Relaxed crystal structures

Pb2SeS (R-3m), relaxed in r2SCAN:
{"group": "R-3m", "cell": {"a": 4.297, "c": 21.051}, "sites": [["Pb", "6c", 0, 0, 0.2469], ["Se", "3a", 0, 0, 0], ["S", "3b", 0, 0, 0.5]]}

Rb2TeS (Pnma), relaxed in r2SCAN:
{"group": "Pnma", "cell": {"a": 9.343, "b": 9.589, "c": 6.634}, "sites": [["Rb", "8d", 0.1181, 0.051, 0.2276], ["Te", "4c", 0.137, 0.25, 0.7132], ["S", "4c", 0.3538, 0.25, 0.4846]]}

Sc2PbS (R3m), relaxed in r2SCAN:
{"group": "R3m", "cell": {"a": 3.598, "c": 22.843}, "sites": [["Sc", "3a", 0, 0, 0], ["Sc", "3a", 0, 0, 0.2052], ["Pb", "3a", 0, 0, 0.4352], ["S", "3a", 0, 0, 0.6035]]}

Sc2CuS (Cmcm), relaxed in r2SCAN:
{"group": "Cmcm", "cell": {"a": 3.635, "b": 20.93, "c": 3.731}, "sites": [["Sc", "4c", 0, 0.0696, 0.25], ["Sc", "4c", 0, 0.3158, 0.25], ["Cu", "4c", 0, 0.4602, 0.25], ["S", "4c", 0, 0.192, 0.25]]}
